Relaxed surfaces of ScAsTe3 (C2/m)

Miller indices refer to the conventional cell with roughly a = 14.6 Å, b = 4.0 Å, c = 10.0 Å, beta = 95.1°. A slab's termination, or an adsorbate's site, needn't be the most stable one. Unless it was free, the lattice is the bulk crystal's, which may come from another functional.

A (100) slab (4 As, 4 Sc and 12 Te atoms), relaxed in r2SCAN+rVV10:
20
Lattice="4.0731 0 0 0 9.9952 0 0 0 28.6435" pbc="T T F"
Te 0 5.527 7.503
As 2.037 4.155 8.708
Te 2.037 8.992 8.768
Sc 0 7.334 9.878
Te 0 2.106 10.338
Te 2.037 5.437 10.988
Sc 2.037 0.193 11.374
Te 0 8.548 12.492
As 0 3.398 12.618
Te 2.037 2.004 13.818
Te 2.037 6.342 14.825
As 0 4.948 16.026
Te 0 9.793 16.152
Sc 2.037 8.153 17.269
Te 2.037 2.908 17.655
Te 0 6.24 18.305
Sc 0 1.012 18.765
As 2.037 4.191 19.936
Te 2.037 9.349 19.875
Te 0 2.819 21.141

A (401) slab (8 As, 8 Sc and 24 Te atoms), relaxed in r2SCAN+rVV10:
40
Lattice="4.0731 0 0 -2.0365 22.0719 0 0 0 28.7579" pbc="T T F"
Te 0 0.592 7.476
Te 2.037 4.265 7.593
Te 0 7.816 8.146
As 0 21.739 9.035
Sc 0 3.067 9.177
Sc 2.037 6.265 9.633
As 0 9.574 10.059
Te 2.037 1.583 10.815
Te 2.037 13.044 10.828
Te 0 16.785 10.83
Te 0 5.029 11.248
Te 2.037 20.271 11.259
Te 2.037 8.631 11.61
As 0 12.157 12.426
Sc 2.037 15.598 12.416
Sc 0 18.838 12.857
As 0 0.145 13.015
Te 2.037 3.758 14.139
Te 0 14.171 14.112
Te 0 7.431 14.304
Te 2.037 17.628 14.453
Te 2.037 10.887 14.645
Te 0 21.3 14.619
As 0 2.842 15.743
Sc 2.037 6.221 15.901
Sc 0 9.46 16.342
As 2.037 12.901 16.332
Te 0 16.427 17.148
Te 0 4.787 17.499
Te 2.037 20.03 17.51
Te 2.037 1.403 17.942
Te 2.037 8.274 17.928
Te 0 12.014 17.929
As 2.037 15.485 18.699
Sc 0 18.793 19.124
Sc 2.037 21.992 19.581
As 2.037 3.319 19.722
Te 2.037 17.242 20.611
Te 0 20.793 21.165
Te 0 2.394 21.282

A (201) slab (6 As, 6 Sc and 18 Te atoms), relaxed in r2SCAN+rVV10:
30
Lattice="4.0731 0 0 -2.0365 13.0756 0 0 0 30.3914" pbc="T T F"
Te 2.037 8.594 7.527
Te 0 5.012 7.905
Te 2.037 1.38 8.789
As 2.037 10.797 8.907
Sc 0 7.481 9.362
Sc 2.037 4.262 9.74
As 0 0.918 10.542
Te 0 10.291 10.648
Te 2.037 6.689 11.239
Te 0 3.264 11.71
Te 2.037 0.197 13.05
Te 2.037 9.816 13.571
As 2.037 2.534 14.244
Te 0 6.195 14.357
Sc 2.037 12.329 14.992
Sc 0 9.017 15.4
Te 0 2.076 16.034
As 2.037 5.737 16.147
Te 0 11.53 16.82
Te 2.037 8.074 17.342
Te 0 5.007 18.682
Te 2.037 1.582 19.152
Te 2.037 11.056 19.743
As 0 7.353 19.849
Sc 2.037 4.009 20.652
Sc 0 0.789 21.029
As 0 10.549 21.485
Te 2.037 6.891 21.602
Te 0 3.259 22.487
Te 0 12.753 22.864

A (40-1) slab (6 As, 6 Sc and 18 Te atoms), relaxed in r2SCAN+rVV10:
30
Lattice="4.0731 0 0 2.0365 20.5238 0 0 0 30.345" pbc="T T F"
Te 4.073 10.279 7.464
As 2.037 8.597 8.06
Te 2.037 12.875 9.912
Sc 4.073 10.903 10.402
Te 2.037 8.736 10.65
Te 4.073 19.534 11.115
As 2.037 17.824 11.742
Te 4.073 15.297 12.468
Sc 2.037 13.139 12.753
Te 4.073 11.208 13.244
Te 4.073 1.803 13.492
Sc 4.073 20.387 13.986
Te 2.037 18.225 14.323
Te 2.037 8.457 14.66
As 4.073 15.647 15.062
As 4.073 6.733 15.283
Te 2.037 13.923 15.685
Te 2.037 4.155 16.022
Sc 4.073 1.993 16.359
Te 2.037 0.054 16.853
Te 4.073 11.172 17.101
Sc 2.037 9.241 17.592
Te 4.073 7.083 17.877
As 2.037 4.556 18.603
Te 4.073 2.846 19.23
Te 2.037 13.644 19.695
Sc 4.073 11.477 19.943
Te 2.037 9.505 20.433
As 2.037 13.783 22.285
Te 4.073 12.101 22.881
